Relaxed structures: Pm-3m VTc(110) on P63/mmc Hf3Al3C5(0001)

4 cells of VTc(110) on 5 of Hf3Al3C5(0001), with [001] along [1-100]; the film is strained by −2.5% and −4.5% in the plane and +2.8% along its normal. The learned potential PET-MAD placed the film on the substrate, for up to three pairs of terminations. DFT then relaxed up to 6 Å on each side of the interface, with the rest of the substrate held and the rest of the film rigid, and the same atoms of each slab alone.

The interface (15 Al, 25 C, 15 Hf, 24 Tc and 24 V atoms), relaxed in r2SCAN+rVV10:
103
Lattice="0 5.737 0 -8.2807 -2.8685 0 0 0 38.4" pbc="T T F"
Al -6.627 -0.002 6.596
Al -3.315 -0.002 6.596
Al -4.971 2.866 6.596
Al -1.659 2.866 6.596
Al -0.003 5.735 6.596
C -6.627 -1.915 6.816
C -4.971 0.953 6.816
C -1.659 0.953 6.816
C -3.315 3.822 6.816
C -0.003 3.822 6.816
Al -6.623 -1.911 8.776
Al -8.279 0.957 8.776
Al -4.967 0.957 8.776
Al -1.655 0.957 8.776
Al -3.311 3.826 8.776
C -6.624 0.001 9.686
C -3.312 0.001 9.686
C 0 0.001 9.686
C -4.968 2.869 9.686
C -1.656 2.869 9.686
Hf -4.969 -0.957 11.068
Hf -6.625 1.912 11.068
Hf -3.313 1.912 11.068
Hf -0.001 1.912 11.068
Hf -1.657 4.78 11.068
C -6.625 -1.912 12.364
C -4.968 0.956 12.364
C -1.656 0.956 12.364
C -3.312 3.825 12.364
C 0 3.825 12.364
Hf -6.624 0.001 13.711
Hf -3.31 0.001 13.7
Hf -8.28 2.867 13.697
Hf -4.969 2.868 13.698
Hf -1.657 2.87 13.704
C -3.312 1.914 15.05
C -1.651 4.78 15.05
C -4.967 -0.951 15.056
C -8.277 -0.95 15.059
C -6.623 1.911 15.056
Hf -6.623 -1.924 16.345
Hf -4.954 0.965 16.334
Hf -1.649 0.954 16.339
Hf -3.316 3.83 16.335
Hf -0.004 3.835 16.335
C -3.285 0.001 17.739
C -8.273 2.867 17.709
C -4.978 2.868 17.716
C -1.675 2.873 17.781
C -6.611 0.008 17.852
Al -4.931 -0.968 18.638
Al -6.632 1.926 18.622
Al -3.337 1.897 18.621
Al -1.626 4.776 18.623
Al -0.014 1.91 18.654
V -6.461 0.243 20.778
V -2.244 3.15 20.904
V -2.318 0.309 21.016
Tc -0.208 4.638 21.014
Tc -4.332 -1.132 21.141
Tc -4.379 1.747 21.061
V -6.41 3.186 21.092
Tc -0.219 1.728 21.18
Tc -6.419 -1.118 23.219
V -4.368 0.31 23.173
V -0.222 0.292 23.229
Tc -6.43 1.735 23.174
Tc -2.3 1.744 23.2
V -4.341 3.168 23.204
V -0.206 3.188 23.155
Tc -2.267 4.604 23.187
Tc -4.349 -1.127 25.372
V -6.425 0.307 25.371
V -2.291 0.307 25.372
Tc -4.358 1.742 25.371
Tc -0.216 1.742 25.372
V -6.422 3.174 25.373
V -2.278 3.176 25.37
Tc -0.212 4.611 25.375
V -4.354 0.307 27.546
V -0.214 0.307 27.546
V -4.354 3.176 27.546
V -0.214 3.176 27.546
Tc -6.424 -1.127 27.554
Tc -6.424 1.741 27.554
Tc -2.284 1.741 27.554
Tc -2.284 4.61 27.554
Tc -4.355 -1.129 29.703
V -6.426 0.308 29.7
V -2.285 0.308 29.7
Tc -4.355 1.74 29.703
Tc -0.215 1.74 29.703
V -6.426 3.176 29.7
V -2.285 3.176 29.7
Tc -0.215 4.609 29.703
Tc -6.425 -1.133 31.788
V -4.355 0.3 31.839
V -0.214 0.3 31.839
Tc -6.425 1.736 31.788
Tc -2.285 1.736 31.788
V -4.355 3.168 31.839
V -0.214 3.168 31.839
Tc -2.285 4.604 31.788

The strained slab of Pm-3m VTc(110) alone (24 Tc and 24 V atoms), relaxed in r2SCAN+rVV10:
48
Lattice="0 5.737 0 -8.2807 -2.8685 0 0 0 24" pbc="T T F"
Tc -4.343 -1.084 6.623
V -6.415 0.351 6.604
V -2.275 0.351 6.604
Tc -4.344 1.785 6.623
Tc -0.203 1.785 6.623
V -6.415 3.219 6.604
V -2.274 3.219 6.604
Tc -0.203 4.654 6.623
Tc -6.414 -1.083 8.727
V -4.344 0.352 8.72
V -0.204 0.352 8.72
Tc -6.414 1.786 8.727
Tc -2.274 1.786 8.727
V -4.344 3.221 8.72
V -0.204 3.22 8.72
Tc -2.274 4.654 8.727
Tc -4.344 -1.082 10.899
V -6.414 0.352 10.906
V -2.273 0.352 10.906
Tc -4.344 1.786 10.899
Tc -0.203 1.786 10.899
V -6.414 3.22 10.906
V -2.273 3.22 10.906
Tc -0.203 4.655 10.899
Tc -6.414 -1.083 13.082
V -4.344 0.352 13.074
V -0.203 0.352 13.074
Tc -6.414 1.786 13.082
Tc -2.273 1.786 13.082
V -4.344 3.22 13.074
V -0.203 3.22 13.074
Tc -2.273 4.654 13.082
Tc -4.345 -1.084 15.231
V -6.415 0.352 15.228
V -2.275 0.352 15.228
Tc -4.345 1.785 15.231
Tc -0.204 1.784 15.231
V -6.415 3.221 15.228
V -2.275 3.221 15.228
Tc -0.204 4.653 15.231
Tc -6.415 -1.088 17.316
Tc -6.415 1.78 17.316
Tc -2.274 1.78 17.316
Tc -2.274 4.649 17.316
V -4.344 0.344 17.366
V -0.204 0.345 17.366
V -4.344 3.213 17.366
V -0.204 3.213 17.366

The interface (15 Al, 25 C, 15 Hf, 24 Tc and 24 V atoms), relaxed in r2SCAN+rVV10:
103
Lattice="0 5.737 0 -8.2807 -2.8685 0 0 0 38.4" pbc="T T F"
Al -8.276 -0.955 6.955
Al -4.964 -0.955 6.955
Al -6.62 1.913 6.955
Al -3.308 1.913 6.955
Al -1.652 4.782 6.955
C -6.619 -0.001 7.491
C -3.307 -0.001 7.491
C -8.275 2.868 7.491
C -4.963 2.868 7.491
C -1.651 2.868 7.491
Hf -6.625 -1.913 9.165
Hf -4.969 0.956 9.165
Hf -1.657 0.956 9.165
Hf -3.313 3.824 9.165
Hf -0.001 3.824 9.165
C -4.97 -0.958 10.363
C -6.626 1.911 10.363
C -3.313 1.911 10.363
C -0.001 1.911 10.363
C -1.657 4.779 10.363
Hf -6.625 0 11.729
Hf -3.312 0 11.729
Hf 0 0 11.729
Hf -4.968 2.869 11.729
Hf -1.656 2.869 11.729
C -6.625 -1.912 13.085
C -4.968 0.956 13.085
C -1.656 0.956 13.085
C -3.312 3.825 13.085
C 0 3.825 13.085
Hf -4.958 -0.959 14.306
Hf -6.622 1.919 14.277
Hf -3.32 1.909 14.306
Hf 0 1.908 14.278
Hf -1.657 4.786 14.277
C 0 5.731 15.751
C -6.64 0.015 15.867
C -3.33 -0.005 15.9
C -4.95 2.864 15.903
C -1.641 2.883 15.865
Al 0 3.866 16.447
Al -6.67 -1.924 16.538
Al -1.612 0.944 16.537
Al -4.999 0.948 16.598
Al -3.278 3.818 16.598
C -6.658 -1.93 18.468
Al -3.271 0.037 18.476
C -1.621 0.938 18.467
Al -5.008 2.908 18.467
Al -6.683 -0.049 18.595
Al -1.591 2.819 18.595
C -4.989 0.96 18.736
C -3.288 3.824 18.738
Al -8.28 -2.862 18.758
C -8.278 0.958 19.432
V -4.184 -0.657 20.747
V -4.085 2.213 20.734
Tc -6.282 -1.981 20.765
Tc -1.987 0.887 20.764
Tc -6.229 0.933 20.86
Tc -2.042 3.803 20.858
V -8.275 -0.56 20.961
V -8.274 2.274 21.154
Tc -4.121 0.86 22.929
Tc -4.147 3.728 22.93
V -6.179 -0.566 22.983
V -2.101 -0.573 23.031
V -6.168 2.299 23.029
V -2.095 2.3 22.98
Tc -8.275 -1.997 23.081
Tc -8.275 0.845 23.077
Tc -6.192 -2.003 25.182
V -8.275 -0.577 25.198
V -4.137 -0.571 25.176
Tc -6.192 0.862 25.172
Tc -2.077 0.866 25.182
V -8.274 2.3 25.21
V -4.131 2.297 25.172
Tc -2.078 3.73 25.172
Tc -8.275 -2.007 27.363
V -6.205 -0.572 27.354
V -2.065 -0.572 27.354
Tc -8.275 0.862 27.363
Tc -4.135 0.862 27.363
V -6.205 2.296 27.354
V -2.065 2.296 27.354
Tc -4.135 3.73 27.363
Tc -6.206 -2.008 29.512
V -8.276 -0.572 29.509
V -4.136 -0.572 29.509
Tc -6.206 0.86 29.512
Tc -2.066 0.86 29.512
V -8.276 2.296 29.509
V -4.136 2.296 29.509
Tc -2.066 3.729 29.512
Tc -8.276 -2.013 31.596
V -6.206 -0.58 31.647
V -2.065 -0.58 31.647
Tc -8.276 0.856 31.596
Tc -4.136 0.856 31.596
V -6.206 2.289 31.647
V -2.065 2.289 31.647
Tc -4.136 3.725 31.596
